Relaxed structures: amorphous Zr58Hf27La15 oxynitride with 28% N

A learned potential made each cell by melting and quenching, and DFT then relaxed it at 0 K.

A cell of the glass, with its volume free (Hf10La6N18O46Zr22), relaxed in r2SCAN+rVV10:
102
Lattice="11.1304 0 0 0 11.1304 0 0 0 11.1304" pbc="T T T"
O 9.836 7.945 0.024
La 9.169 2.141 0.107
N 8.032 4.349 0.09
O 3.476 6.638 0.101
O 2.296 3.863 0.54
O 5.161 10.64 0.476
O 7.389 6.972 0.551
Zr 0.658 8.712 0.796
N 0.271 10.897 0.885
N 2.695 8.92 1.129
N 8.25 10.108 1.108
O 5.174 4.087 1.174
Zr 6.723 0.429 1.625
O 2.971 1.436 1.566
Zr 6.872 5.313 1.603
Hf 1.007 1.792 1.66
Hf 8.545 8.141 1.717
O 10.547 3.12 1.782
Zr 0.183 5.127 2.08
N 9.344 5.956 2.091
N 1.045 6.983 2.103
Hf 3.131 7.116 2.097
O 8.55 1.333 2.403
Zr 3.792 3.126 2.356
Hf 9.864 10.771 2.373
O 5.248 6.613 2.481
La 3.648 10.477 2.483
O 10.407 8.836 2.599
O 3.097 5.148 2.704
O 5.244 1.628 2.918
O 1.566 3.228 3.138
O 5.925 10.214 3.09
O 0.142 0.855 3.26
N 7.604 7.705 3.586
O 2.789 7.983 4.011
N 7.205 4.922 4.056
Zr 9.007 6.176 4.101
La 9.962 2.4 4.196
N 0.156 5.387 4.27
Zr 0.679 7.603 4.315
O 8.912 10.478 4.311
O 3.795 3.186 4.45
Zr 5.832 6.572 4.385
Hf 2.327 4.642 4.492
Zr 7.072 9.542 4.561
O 3.125 0.136 4.663
Zr 4.771 1.364 4.958
O 4.105 5.69 5.302
N 9.943 7.805 5.314
O 5.333 8.355 5.394
N 6.18 0.02 5.8
O 10.73 0.92 5.929
O 5.988 2.711 6.072
Zr 7.377 4.295 6.117
O 0.789 9.552 6.072
Hf 9.905 10.056 6.077
O 8.655 2.643 6.219
O 9.246 5.282 6.195
N 1.485 6.812 6.217
O 1.693 3.91 6.274
Zr 3.436 7.536 6.264
O 6.949 6.406 6.445
Zr 2.288 11.1 6.531
O 7.695 9.008 6.551
Zr 0.178 5.207 6.669
O 3.629 1.5 6.789
Hf 8.855 7.322 7.058
Hf 7.1 1.297 7.165
O 8.734 0.167 7.323
La 3.923 3.772 7.289
N 3.419 9.508 7.28
Zr 5.54 9.729 7.255
Zr 10.184 1.675 7.779
O 6.313 4.414 7.906
Zr 0.647 8.241 7.929
N 9.918 8.978 7.919
O 0.995 0.763 8.023
N 4.085 6.707 8.015
O 10.767 6.463 8.19
O 10.935 3.578 8.287
Zr 6.021 6.51 8.454
N 6.049 0.192 8.585
O 8.133 2.466 8.786
O 8.187 6.656 8.932
O 6.102 8.569 8.897
O 2.532 4.57 9.076
O 9.991 0.544 9.546
La 8.332 9.881 9.51
O 4.648 2.921 9.628
N 1.192 9.025 9.792
O 3.051 0.136 9.945
Zr 6.696 3.503 9.852
Zr 1.023 0.03 9.954
Hf 0.947 3.881 9.977
Hf 4.955 0.904 10.134
La 3.681 8.778 10.069
O 5.755 5.431 10.17
Zr 9.135 6.083 10.625
O 0.658 2.058 10.708
Zr 3.853 4.817 10.668
O 10.957 5.163 10.96
N 6.7 1.703 11.118

A cell of the glass, with its volume free (Hf10La5N17O44Zr21), relaxed in r2SCAN+rVV10:
97
Lattice="10.8741 0 0 0 10.8741 0 0 0 10.8741" pbc="T T T"
O 5.02 1.334 -0.001
La 1.436 3.265 0.14
O 8.118 9.632 0.171
O 0.016 8.727 0.258
O 10.859 1.291 0.436
Zr 7.701 5.665 0.376
O 6.24 4.111 0.774
N 8.208 1.421 1.094
O 0.926 5.63 1.114
La 2.041 7.704 1.131
O 9.101 6.906 1.2
N 4.876 9.466 1.303
Zr 6.719 10.632 1.405
Zr 3.575 0.621 1.474
N 8.731 4.325 1.536
O 1.807 10.301 1.517
Hf 9.254 8.875 1.631
La 4.212 4.72 1.945
O 2.911 2.55 2.114
Hf 10.108 1.428 2.304
Hf 7.415 2.99 2.254
O 0.289 3.262 2.347
Zr 10.314 5.356 2.48
O 10.292 10.296 2.626
O 5.596 1.244 2.66
O 3.693 6.978 2.737
N 7.615 9.535 2.865
N 0.955 7.894 3.214
Hf 4.673 8.698 3.304
N 3.38 10.38 3.45
O 8.774 2.315 3.622
O 6.259 4.306 3.588
Zr 1.286 9.887 3.643
O 8.885 6.182 3.939
O 0.514 1.203 4.035
Zr 1.647 3.23 4.002
O 3.157 4.68 4.084
O 6.247 7.505 4.233
N 0.487 5.16 4.316
Hf 4.722 0.757 4.448
Zr 2.184 6.609 4.372
Hf 7.09 5.753 4.682
Hf 7.72 9.275 5.043
O 5.596 9.806 5.014
N 3.169 1.996 5.081
N 3.396 8.161 5.151
Zr 9.609 1.723 5.471
O 5.909 1.774 5.67
Zr 10.182 6.326 5.69
O 9.465 8.385 5.675
O 1.091 9.911 5.789
N 8.386 0.093 5.897
O 0.742 2.941 5.902
O 5.612 5.921 6.144
O 1.15 7.135 6.144
La 4.604 3.696 6.178
Hf 5.125 7.899 6.22
Zr 1.844 1.034 6.37
O 8.12 5.615 6.495
N 8.317 2.812 6.56
O 10.721 0.866 6.957
Zr 2.35 8.578 7.02
N 6.917 8.357 7.069
O 2.893 4.835 7.163
Zr 7.081 1.404 7.274
Zr 10.138 9.801 7.252
O 3.201 10.556 7.281
N 10.526 5.236 7.441
Zr 1.209 3.922 7.698
N 4.019 7.53 8.034
O 2.277 2.093 8.074
Zr 8.952 4.064 8.055
Zr 6.824 6.326 8.073
O 5.129 1.988 8.197
O 0.829 8.814 8.348
O 9.194 8.367 8.482
O 8.161 0.195 8.563
N 5.532 4.796 8.612
Hf 3.903 0.56 9.022
Zr 3.639 5.619 9.032
Zr 7.385 9.246 8.966
O 7.58 2.629 9.216
O 10.371 3.01 9.168
N 5.499 10.095 9.17
O 10.41 10.849 9.231
O 1.606 5.13 9.398
N 8.384 5.563 9.397
La 10.589 6.85 9.447
Hf 5.594 3.123 9.892
O 6.552 7.478 9.905
O 2.864 9.487 9.95
Zr 9.169 1.413 9.998
Zr 4.658 8.54 10.175
Zr 1.034 10.392 10.409
O 2.516 1.071 10.507
O 3.767 3.889 10.489
O 3.891 6.632 10.84

A cell of the glass, with its volume free (Hf10La6N18O46Zr22), relaxed in r2SCAN+rVV10:
102
Lattice="11.1699 0 0 0 11.1699 0 0 0 11.1699" pbc="T T T"
O 0.113 11.065 0.084
Zr 7.097 2.326 0.164
Hf 2.431 6.564 0.204
N 1.4 8.435 0.338
O 9.565 8.746 0.304
O 3.065 10.684 0.337
O 5.721 0.844 0.471
Zr 10.398 4.513 0.786
O 4.041 7.815 0.833
O 3.667 2.427 0.896
O 6.084 3.915 1.024
N 8.663 3.501 1.069
N 6.649 6.568 1.21
O 6.855 9.493 1.183
O 8.146 0.975 1.534
La 1.617 1.407 1.46
Zr 8.154 7.967 1.547
O 3.401 5.339 1.713
Zr 10.807 9.745 1.822
Zr 2.866 9.283 2.029
N 0.154 3.325 2.135
N 9.385 6.087 2.147
Hf 7.597 4.846 2.23
Zr 6.38 11.128 2.273
Zr 4.471 3.533 2.363
Hf 4.924 6.703 2.431
O 10.729 0.44 2.678
Zr 9.385 2.055 2.686
N 4.607 10.43 2.882
O 2.18 11.041 3.048
N 9.247 8.914 3.113
N 0.86 8.755 3.15
O 5.686 1.87 3.268
O 5.798 4.951 3.329
N 2.913 2.645 3.415
N 3.624 8.007 3.484
Hf 1.447 4.078 3.572
O 8.076 3.418 3.685
Zr 10.479 7.107 3.714
Zr 3.843 0.919 4.134
O 6.133 7.348 4.069
O 6.874 10.264 4.179
N 0.968 5.948 4.252
N 8.798 1.071 4.603
O 3.741 5.34 4.629
Zr 5.157 9.144 4.641
Zr 1.457 10.038 4.826
Zr 8.799 10.153 4.789
Hf 7.029 2.178 4.997
Hf 2.599 6.999 4.954
O 0.387 3.526 5.074
O 3.536 10.252 5.257
Zr 5.584 5.781 5.457
O 1.846 0.81 5.637
O 10.764 10.278 5.617
N 9.94 6.78 5.685
O 5.134 1.492 5.777
O 6.465 3.989 5.8
La 10.88 1.581 5.993
O 4.36 7.468 6.131
N 1.591 8.442 6.213
Zr 0.242 5.299 6.34
O 5.694 9.74 6.624
O 8.664 9.266 6.704
O 7.067 6.781 6.787
O 2.249 5.893 6.933
O 9.76 4.147 7.05
Zr 10.812 8.456 6.982
O 7.588 2.081 7.084
La 3.677 0.164 7.327
O 1.164 3.544 7.64
O 4.845 5.02 7.556
Zr 8.721 5.914 7.629
Zr 5.871 3.196 7.682
Hf 6.914 8.679 7.657
Hf 3.476 7.542 7.996
O 3.891 2.579 8.055
N 10.806 6.543 8.104
O 10.437 1.367 8.281
Zr 2.944 4.466 8.3
Hf 8.886 2.914 8.478
N 7.53 4.409 8.675
O 5.364 7.781 8.826
O 3.048 9.297 8.815
N 11.024 9.196 8.96
O 4.922 0.311 9.193
Hf 0.788 2.451 9.216
O 7.297 9.687 9.316
O 2.074 0.852 9.38
O 8.51 6.953 9.439
N 3.219 6.176 9.568
O 8.13 1.603 9.81
O 5.6 3.079 9.84
La 9.247 10.722 9.811
Zr 10.556 7.411 9.944
O 2.355 3.419 10.05
O 10.431 3.447 10.06
La 6.073 5.741 10.071
Zr 1.554 9.971 10.137
Zr 4.017 1.807 10.174
La 5.233 9.66 10.541
O 0.482 5.932 11.075

A cell of the glass, with its volume free (Hf10La5N17O44Zr21), relaxed in r2SCAN+rVV10:
97
Lattice="10.8407 0 0 0 10.8407 0 0 0 10.8407" pbc="T T T"
La 4.729 8.953 0.056
La 9.076 4.059 0.226
O 3.583 3.226 0.35
Hf 5.728 3.49 0.349
O 1.913 0.357 0.41
Hf 2.874 5.152 0.449
O 6.528 7.445 0.416
O 6.931 10.324 0.481
O 10.01 10.571 0.458
O 2.847 7.296 0.656
O 4.47 0.532 0.829
O 0.022 2.593 0.831
O 0.234 8.025 0.76
N 7.321 2.188 0.873
O 6.951 4.915 1.432
O 0.932 4.965 1.351
Hf 0.631 9.841 1.665
Zr 6.41 0.75 2.023
O 8.77 7.142 1.986
Hf 3.13 0.641 2.328
O 3.501 5.391 2.447
Zr 10.476 6.15 2.486
Zr 6.695 6.842 2.451
Hf 0.735 3.056 2.608
N 5.032 8.17 2.642
O 5.56 2.783 2.655
O 9.408 4.24 2.675
Zr 3.136 7.378 2.739
N 2.425 9.568 2.717
O 0.702 0.817 2.752
O 2.649 2.544 2.899
Zr 7.29 3.722 3.15
O 1.034 7.325 3.368
O 10.333 9.489 3.409
O 4.839 0.224 3.461
O 7.811 0.838 3.597
O 0.923 4.676 4.053
N 6.364 5.323 4.079
Zr 9.972 0.568 4.197
O 10.48 2.466 4.182
O 7.256 7.962 4.169
La 3.822 3.907 4.432
N 9.6 6.187 4.509
Zr 4.903 9.079 4.569
Zr 9.247 8.101 4.691
Hf 1.564 9.324 4.713
N 3.112 7.706 4.884
O 8.083 3.107 4.986
Zr 9.906 4.179 5.172
Zr 1.32 6.358 5.294
O 3.257 10.166 5.465
Zr 7.187 1.214 5.647
N 0.439 0.004 5.72
O 2.658 2.1 5.779
Zr 6.991 6.252 5.8
O 8.723 10.586 5.834
O 5.413 2.476 5.955
N 0.287 8.183 5.978
O 5.624 7.805 6.09
N 5.891 10.514 6.147
Zr 4.128 0.849 6.421
N 2.757 5.237 6.382
N 8.419 7.831 6.704
N 10.705 2.935 6.839
O 8.446 5.001 6.794
O 0.223 5.459 6.779
Zr 1.185 1.385 7.035
Zr 10.105 9.667 7.274
La 3.809 7.116 7.407
Zr 6.91 9.13 7.413
O 5.813 5.554 7.518
O 7.428 2.025 7.552
Hf 1.673 4.348 7.947
Hf 9.654 6.474 7.865
Zr 9.07 3.274 7.995
Zr 5.696 3.381 7.978
O 3.11 0.574 8.08
O 3.691 3.389 8.312
O 0.32 0.047 8.446
N 8.177 10.085 8.688
O 5.762 8.08 8.793
O 10.609 8.067 8.778
O 10.106 4.742 9.01
O 1.479 2.443 9.079
O 2.948 8.598 9.143
N 2.015 5.766 9.374
N 5.485 1.876 9.498
N 6.981 4.138 9.522
O 8.37 6.64 9.455
N 9.218 2.073 9.61
Hf 6.427 6.161 9.567
Zr 7.46 1.009 9.794
Zr 3.436 1.703 9.802
Hf 1.47 7.634 9.936
Zr 0.123 1.197 10.231
O 4.81 5.415 10.583
La 8.7 8.63 10.737

A cell of the glass, with its volume free (Hf10La6N18O46Zr22), relaxed in r2SCAN+rVV10:
102
Lattice="11.1037 0 0 0 11.1037 0 0 0 11.1037" pbc="T T T"
O 5.392 4.039 0.094
N 7.101 7.051 0.073
Zr 2.2 8.469 0.119
O 3.785 1.058 0.174
N 2.555 4.441 0.341
N 0.046 1.53 0.398
O 0.614 9.58 0.414
N 7.965 4.566 0.54
O 10.631 5.13 0.577
O 9.736 7.559 0.712
O 4.592 6.684 1.004
O 1.544 6.834 1.19
O 3.451 9.52 1.294
Zr 5.07 10.972 1.296
La 2.215 2.152 1.475
Zr 6.369 5.295 1.519
Hf 10.554 10.993 1.495
Hf 7.829 8.198 1.605
La 9.406 3.146 1.718
N 6.478 1.191 1.918
Hf 3.156 5.623 1.93
Zr 10.853 6.593 2.149
N 6.421 9.49 2.247
O 9.226 9.5 2.609
N 0.997 0.088 2.783
O 9.416 0.982 2.869
N 4.415 4.273 2.893
O 7.323 6.773 2.913
O 7.136 3.904 3.036
Hf 2.657 10.071 3.082
N 3.927 0.553 3.157
Zr 7.579 11.01 3.196
Zr 5.67 2.387 3.331
O 0.654 2.966 3.344
O 10.037 5.211 3.375
O 3.259 7.885 3.389
O 0.205 7.896 3.686
O 2.063 5.529 3.762
La 5.486 8.007 4.181
Zr 0.404 1.241 4.498
O 6.916 1.347 4.549
Hf 9.917 9.177 4.622
Hf 3.673 4.371 4.839
Zr 0.2 4.442 4.911
La 7.788 5.143 4.973
Zr 2.058 7.512 5.022
O 2.242 9.73 5.005
O 5.258 9.945 5.009
O 8.036 9.864 5.004
O 4.355 2.44 5.173
Zr 4.042 0.214 5.578
N 10.632 10.768 5.594
O 10.404 2.607 5.681
O 1.992 3.736 5.848
N 5.397 4.723 5.861
O 0.913 6.075 5.936
O 1.923 1.125 5.959
O 6.798 7.077 6.098
O 9.481 7.893 6.091
N 9.736 5.096 6.311
N 3.684 7.059 6.313
La 8.419 0.787 6.353
O 7.656 3.104 6.71
O 5.357 0.854 6.942
O 1.113 8.32 6.928
Zr 5.646 2.909 7.024
Zr 1.252 10.458 6.991
Hf 5.307 6.227 7.339
Zr 10.691 6.688 7.385
Zr 7.865 8.435 7.364
N 3.225 9.982 7.382
Hf 1.944 2.757 7.597
Zr 9.506 3.717 7.772
O 7.758 10.314 8.049
Hf 2.863 8.042 8.081
O 3.82 2.703 8.309
O 0.136 2.82 8.451
O 5.68 4.412 8.511
O 6.229 7.82 8.462
O 1.72 0.9 8.591
O 9.124 1.451 8.566
O 10.972 10.256 8.64
O 2.083 4.515 8.726
N 9.149 7.671 8.806
O 8.104 4.534 9.025
N 10.511 5.303 8.968
La 4.19 0.282 9.07
O 6.314 1.719 9.153
N 4.096 6.476 9.188
Zr 10.926 1.106 9.505
N 1.132 7.567 9.548
Zr 3.914 4.447 9.722
Zr 7.65 0.293 9.847
O 3.603 8.994 9.843
Zr 10.383 8.852 9.934
Hf 6.996 3.359 10.192
Zr 1.028 5.498 10.23
Zr 5.388 7.808 10.318
Zr 8.938 5.9 10.374
O 6.01 10.233 10.51
O 9.246 10.388 10.857
O 8.223 1.935 10.972

A cell of the glass, with its volume free (Hf10La5N17O44Zr21), relaxed in r2SCAN+rVV10:
97
Lattice="10.9501 0 0 0 10.9501 0 0 0 10.9501" pbc="T T T"
N 8.692 5.249 0.068
Zr 5.151 2.743 0.361
Hf 4.701 8.844 0.531
N 1.178 0.708 0.674
O 2.887 7.621 0.686
O 10.497 8.497 0.705
Zr 8.503 3.216 0.809
Zr 6.844 5.894 0.879
O 6.455 1.173 1.04
N 3.953 10.655 1.007
O 3.423 2.428 1.225
La 1.16 3.546 1.206
N 6.661 3.875 1.549
Hf 9.952 6.548 1.458
N 4.982 5.957 1.903
La 10.059 10.535 1.871
Hf 2.582 0.727 2.231
O 7.786 9.863 2.21
N 7.995 6.819 2.271
O 9.192 1.996 2.399
O 10.341 4.876 2.514
Zr 5.799 10.885 2.515
Zr 3.306 6.694 2.648
N 5.325 8.835 2.626
O 2.106 5.104 2.656
O 10.817 7.477 3.202
N 1.718 2.339 3.366
Zr 5.735 4.72 3.425
Zr 7.304 8.31 3.427
O 0.945 10.634 3.425
O 2.678 8.382 3.682
N 4.116 0.304 3.789
O 4.484 3.27 3.814
O 6.95 0.564 4.125
Zr 2.606 3.949 4.338
Zr 8.744 2.168 4.403
O 7.065 3.386 4.52
Hf 10.486 5.677 4.491
O 3.873 5.85 4.484
Zr 0.902 8.736 4.54
Zr 4.163 9.441 4.741
O 8.752 9.196 4.891
Zr 1.488 1.086 4.994
O 6.365 5.89 4.964
N 9.416 3.959 5.197
O 6.064 8.556 5.185
O 10.605 1.655 5.435
La 5.389 1.852 5.391
N 1.043 4.597 5.53
O 8.901 6.499 5.567
O 2.309 10.191 5.61
N 0.46 7.175 5.77
O 2.816 2.38 5.933
Hf 7.391 10.25 6.006
O 8.017 1.269 6.229
Zr 7.701 4.802 6.171
Zr 4.995 6.725 6.348
O 3.278 8.018 6.359
O 5.349 10.586 6.397
O 0.133 9.542 6.616
Zr 9.585 8.077 6.714
Zr 10.637 3.383 6.801
Zr 1.768 6.031 6.915
O 6.367 3.276 7.179
N 3.719 5.392 7.382
O 6.711 6.173 7.532
N 7.977 9.131 7.572
Zr 1.968 9.41 7.569
N 8.967 4.156 7.848
O 3.257 0.039 8.003
O 5.285 8.148 7.977
O 9.989 1.736 8.115
Hf 7.908 2.311 8.075
La 3.601 2.917 8.167
O 0.732 4.709 8.18
Hf 5.141 10.17 8.427
O 6.822 0.54 8.453
O 9.332 7.008 8.57
O 1.678 7.508 8.561
Zr 7.199 7.71 8.791
O 1.846 1.979 9.335
O 1.041 10.159 9.349
Hf 10.003 5.24 9.401
La 3.92 6.3 9.565
O 3.585 9.252 9.701
Hf -0.001 1.171 9.794
O 4.637 1.307 9.769
O 4.449 4.127 10.038
O 7.517 2.471 10.1
Hf 2.828 0.258 10.202
N 6.279 9.492 10.193
Zr 7.326 0.237 10.416
O 5.931 6.991 10.388
Zr 1.118 7.973 10.542
O 10.352 3.045 10.6
O 9.319 0.243 10.666
N 0.46 6.082 10.825
